Relaxed crystal structures

Li3CoCr2O6 (C2/m), relaxed in r2SCAN+U:
{"group": "C2/m", "cell": {"a": 12.644, "b": 2.862, "c": 5.8, "beta": 104.01}, "sites": [["Li", "2a", 0, 0, 0], ["Li", "4i", 0.3378, 0, 0.6666], ["Co", "2c", 0, 0, 0.5], ["Cr", "4i", 0.334, 0, 0.1702], ["O", "4i", 0.1578, 0, 0.5897], ["O", "4i", 0.1708, 0, 0.0717], ["O", "4i", 0.4951, 0, 0.2719]]}

LiCoO2 (I-42d), relaxed in r2SCAN+U:
{"group": "I-42d", "cell": {"a": 4.361, "c": 9.05}, "sites": [["Li", "4a", 0, 0, 0], ["Co", "4b", 0, 0, 0.5], ["O", "8d", 0.2745, 0.25, 0.125]]}
